Relaxed surfaces of Sr2PtZn (R3m)

Miller indices refer to the conventional cell with roughly a = 4.5 Å, c = 23.4 Å. A slab's termination, or an adsorbate's site, needn't be the most stable one. Unless it was free, the lattice is the bulk crystal's, which may come from another functional.

A (0001) slab (2 Pt, 4 Sr and 2 Zn atoms), relaxed in RPBE with the first 2 atoms held:
8
Lattice="4.4275 0 0 -2.2138 3.8344 0 0 0 27.0427" pbc="T T F"
Sr 0 0 11.727
Sr 0 2.556 15.316
Sr 0 0 7.635
Pt 2.214 1.278 9.57
Zn 0 2.556 9.659
Zn 2.214 1.278 17.389
Pt 0 0 17.462
Sr 0 2.556 19.406

A (0001) slab (2 Pt, 4 Sr and 2 Zn atoms), relaxed in RPBE with the first 4 atoms held:
8
Lattice="4.4275 0 0 -2.2138 3.8344 0 0 0 27.0427" pbc="T T F"
Sr 0 0 6.385
Pt 2.214 1.278 8.32
Zn 0 2.556 8.409
Sr 0 0 10.477
Sr 0 2.556 14.385
Zn 2.214 1.278 16.447
Pt 0 0 16.511
Sr 0 2.556 18.467

A (0001) slab with O added as an adsorbate (1 O, 6 Pt, 12 Sr and 6 Zn atoms), relaxed in RPBE with the first 12 atoms held:
25
Lattice="0 7.6687 0 -6.6413 3.8344 0 0 0 27.0427" pbc="T T F"
Sr 0 0 6.385
Sr -2.214 3.834 6.385
Sr -4.428 7.669 6.385
Pt -2.214 1.278 8.32
Pt -4.428 5.112 8.32
Pt 0 5.112 8.32
Zn -4.428 2.556 8.409
Zn 0 2.556 8.409
Zn -2.214 6.391 8.409
Sr 0 0 10.477
Sr -2.214 3.834 10.477
Sr -4.428 7.669 10.477
Sr -4.495 2.595 14.402
Sr -2.214 6.312 14.402
Sr -6.573 6.43 14.402
Zn -2.214 1.278 16.178
Pt -6.631 3.828 16.351
Pt -2.214 3.847 16.351
Pt -4.438 7.663 16.351
Zn -4.428 5.112 16.654
Zn 0 5.112 16.654
Sr -4.115 2.376 18.569
Sr -0.312 2.376 18.569
Sr -2.214 6.751 18.569
O -2.214 1.278 19.312

A (0001) slab with O added as an adsorbate (1 O, 6 Pt, 12 Sr and 6 Zn atoms), relaxed in RPBE with the first 12 atoms held:
25
Lattice="0 7.6687 0 -6.6413 3.8344 0 0 0 27.0427" pbc="T T F"
Sr -4.428 2.556 6.386
Sr 0 2.556 6.386
Sr -2.214 6.391 6.386
Pt 0 0 8.331
Pt -2.214 3.834 8.331
Pt -4.428 7.669 8.331
Zn -2.214 1.278 8.403
Zn -4.428 5.112 8.403
Zn 0 5.112 8.403
Sr -4.428 2.556 10.477
Sr 0 2.556 10.477
Sr -2.214 6.391 10.477
Sr -0.065 0.038 14.418
Sr -2.148 3.872 14.418
Sr -4.428 7.593 14.418
Zn -4.428 2.556 16.215
Pt -2.204 1.272 16.362
Pt -4.428 5.124 16.362
Pt -0.01 5.107 16.362
Zn 0 2.556 16.661
Zn -2.214 6.391 16.661
Sr -6.335 3.657 18.586
Sr -2.52 3.657 18.586
Sr -4.428 8.022 18.586
O -4.428 2.556 19.308

A (0001) slab with CO added as an adsorbate (1 C, 1 O, 6 Pt, 12 Sr and 6 Zn atoms), relaxed in RPBE with the first 12 atoms held:
26
Lattice="0 7.6687 0 -6.6413 3.8344 0 0 0 27.0427" pbc="T T F"
Sr 0 0 6.385
Sr -2.214 3.834 6.385
Sr -4.428 7.669 6.385
Pt -2.214 1.278 8.32
Pt -4.428 5.112 8.32
Pt 0 5.112 8.32
Zn -4.428 2.556 8.409
Zn 0 2.556 8.409
Zn -2.214 6.391 8.409
Sr 0 0 10.477
Sr -2.214 3.834 10.477
Sr -4.428 7.669 10.477
Sr -6.634 6.384 14.411
Sr -2.215 6.4 14.411
Sr -4.43 10.223 14.41
Pt -2.201 3.842 16.322
Zn -4.434 5.109 16.472
Pt -4.431 7.663 16.506
Pt -0.007 7.669 16.506
Zn -2.22 8.943 16.472
Zn -6.627 8.955 16.469
Sr -4.352 2.6 18.498
Sr -0.058 2.571 18.484
Sr -2.229 6.333 18.484
C -2.391 3.732 19.888
O -1.393 4.308 20.297

A (0001) slab with CO added as an adsorbate (1 C, 1 O, 6 Pt, 12 Sr and 6 Zn atoms), relaxed in RPBE with the first 12 atoms held:
26
Lattice="0 7.6687 0 -6.6413 3.8344 0 0 0 27.0427" pbc="T T F"
Sr -4.428 2.556 6.386
Sr 0 2.556 6.386
Sr -2.214 6.391 6.386
Pt 0 0 8.331
Pt -2.214 3.834 8.331
Pt -4.428 7.669 8.331
Zn -2.214 1.278 8.403
Zn -4.428 5.112 8.403
Zn 0 5.112 8.403
Sr -4.428 2.556 10.477
Sr 0 2.556 10.477
Sr -2.214 6.391 10.477
Sr -2.213 3.835 14.422
Sr -6.64 3.851 14.423
Sr -4.412 7.661 14.423
Pt -6.623 8.957 16.336
Zn -4.409 2.567 16.48
Zn -0.002 2.555 16.48
Pt -4.431 5.114 16.527
Zn -2.216 6.389 16.481
Pt -2.214 8.943 16.526
Sr -2.131 3.882 18.511
Sr -0.014 7.614 18.498
Sr -4.482 7.684 18.498
C -0.171 5.014 19.898
O -5.816 9.423 20.312

A (0001) slab with CO added as an adsorbate (1 C, 1 O, 6 Pt, 12 Sr and 6 Zn atoms), relaxed in RPBE with the first 12 atoms held:
26
Lattice="0 7.6687 0 -6.6413 3.8344 0 0 0 27.0427" pbc="T T F"
Sr 0 0 6.385
Sr -2.214 3.834 6.385
Sr -4.428 7.669 6.385
Pt -2.214 1.278 8.32
Pt -4.428 5.112 8.32
Pt 0 5.112 8.32
Zn -4.428 2.556 8.409
Zn 0 2.556 8.409
Zn -2.214 6.391 8.409
Sr 0 0 10.477
Sr -2.214 3.834 10.477
Sr -4.428 7.669 10.477
Sr -4.443 2.566 14.416
Sr -6.624 6.4 14.416
Sr -2.213 6.393 14.413
Zn -2.213 1.281 16.445
Pt -6.63 3.843 16.421
Pt -2.213 3.849 16.419
Pt -4.437 7.677 16.421
Zn -4.421 5.121 16.517
Zn -0.004 5.121 16.517
Sr -4.369 2.526 18.481
Sr -0.057 2.526 18.481
Sr -2.213 6.487 18.497
C -2.213 8.732 19.938
O -2.213 2.21 20.355

A (0001) slab with CO added as an adsorbate (1 C, 1 O, 6 Pt, 12 Sr and 6 Zn atoms), relaxed in RPBE with the first 12 atoms held:
26
Lattice="0 7.6687 0 -6.6413 3.8344 0 0 0 27.0427" pbc="T T F"
Sr -4.428 2.556 6.386
Sr 0 2.556 6.386
Sr -2.214 6.391 6.386
Pt 0 0 8.331
Pt -2.214 3.834 8.331
Pt -4.428 7.669 8.331
Zn -2.214 1.278 8.403
Zn -4.428 5.112 8.403
Zn 0 5.112 8.403
Sr -4.428 2.556 10.477
Sr 0 2.556 10.477
Sr -2.214 6.391 10.477
Sr -2.205 3.834 14.425
Sr -4.435 7.639 14.42
Sr -0.025 7.67 14.42
Zn -4.44 10.213 16.389
Zn -0.024 2.553 16.497
Pt -4.452 5.105 16.475
Pt -0.007 5.103 16.536
Zn -2.225 6.364 16.498
Pt -2.228 8.921 16.472
Sr -4.428 7.701 18.446
Sr -6.609 11.479 18.446
Sr -2.322 3.766 18.478
C -3.946 2.803 20.611
O -4.379 2.55 21.67

A (0001) slab (6 Pt, 12 Sr and 6 Zn atoms), relaxed in RPBE with the first 12 atoms held:
24
Lattice="0 7.6687 0 -6.6413 3.8344 0 0 0 27.0427" pbc="T T F"
Sr 0 0 6.385
Sr -2.214 3.834 6.385
Sr -4.428 7.669 6.385
Pt -2.214 1.278 8.32
Pt -4.428 5.112 8.32
Pt 0 5.112 8.32
Zn -4.428 2.556 8.409
Zn 0 2.556 8.409
Zn -2.214 6.391 8.409
Sr 0 0 10.477
Sr -2.214 3.834 10.477
Sr -4.428 7.669 10.477
Sr -4.426 2.557 14.42
Sr -6.64 6.392 14.42
Sr -2.212 6.391 14.42
Zn -2.213 1.279 16.452
Pt -6.64 3.835 16.515
Pt -2.212 3.835 16.515
Zn -4.426 5.113 16.452
Pt -4.426 7.669 16.515
Zn -6.64 8.948 16.452
Sr -4.426 2.557 18.448
Sr -6.64 6.392 18.448
Sr -2.212 6.391 18.448

A (0001) slab with H added as an adsorbate (1 H, 6 Pt, 12 Sr and 6 Zn atoms), relaxed in RPBE with the first 12 atoms held:
25
Lattice="0 7.6687 0 -6.6413 3.8344 0 0 0 27.0427" pbc="T T F"
Sr 0 0 6.385
Sr -2.214 3.834 6.385
Sr -4.428 7.669 6.385
Pt -2.214 1.278 8.32
Pt -4.428 5.112 8.32
Pt 0 5.112 8.32
Zn -4.428 2.556 8.409
Zn 0 2.556 8.409
Zn -2.214 6.391 8.409
Sr 0 0 10.477
Sr -2.214 3.834 10.477
Sr -4.428 7.669 10.477
Sr -0.051 2.586 14.412
Sr -2.163 6.42 14.412
Sr -4.428 10.166 14.412
Zn -4.428 5.112 16.237
Pt -2.209 3.832 16.443
Pt -4.428 7.674 16.443
Pt -0.005 7.666 16.443
Zn -2.214 1.278 16.579
Zn 0 5.112 16.579
Sr -4.428 2.772 18.474
Sr -6.455 6.283 18.474
Sr -2.401 6.283 18.474
H -4.428 5.112 19.567

A (0001) slab with H added as an adsorbate (1 H, 6 Pt, 12 Sr and 6 Zn atoms), relaxed in RPBE with the first 12 atoms held:
25
Lattice="0 7.6687 0 -6.6413 3.8344 0 0 0 27.0427" pbc="T T F"
Sr -4.428 2.556 6.386
Sr 0 2.556 6.386
Sr -2.214 6.391 6.386
Pt 0 0 8.331
Pt -2.214 3.834 8.331
Pt -4.428 7.669 8.331
Zn -2.214 1.278 8.403
Zn -4.428 5.112 8.403
Zn 0 5.112 8.403
Sr -4.428 2.556 10.477
Sr 0 2.556 10.477
Sr -2.214 6.391 10.477
Sr -2.267 3.865 14.422
Sr 0 7.607 14.422
Sr -4.374 7.7 14.422
Zn 0 2.556 16.241
Pt -4.423 5.11 16.462
Pt 0 5.118 16.462
Pt -2.218 8.944 16.462
Zn -4.428 2.556 16.587
Zn -2.214 6.391 16.587
Sr 0 0.216 18.486
Sr -2.027 3.727 18.486
Sr -4.614 7.561 18.486
H 0 2.556 19.58

A (0001) slab with H added as an adsorbate (1 H, 6 Pt, 12 Sr and 6 Zn atoms), relaxed in RPBE with the first 12 atoms held:
25
Lattice="0 7.6687 0 -6.6413 3.8344 0 0 0 27.0427" pbc="T T F"
Sr 0 0 6.385
Sr -2.214 3.834 6.385
Sr -4.428 7.669 6.385
Pt -2.214 1.278 8.32
Pt -4.428 5.112 8.32
Pt 0 5.112 8.32
Zn -4.428 2.556 8.409
Zn 0 2.556 8.409
Zn -2.214 6.391 8.409
Sr 0 0 10.477
Sr -2.214 3.834 10.477
Sr -4.428 7.669 10.477
Sr -4.411 2.583 14.42
Sr 0 2.613 14.419
Sr -2.23 6.418 14.42
Pt 0 0.042 16.237
Zn -2.245 1.339 16.462
Zn 0 5.118 16.462
Zn -4.396 5.174 16.462
Pt -2.214 3.878 16.586
Pt -4.427 7.712 16.586
Sr 0 2.409 18.481
Sr -4.594 2.696 18.49
Sr -2.048 6.531 18.49
H 0 0.047 19.608
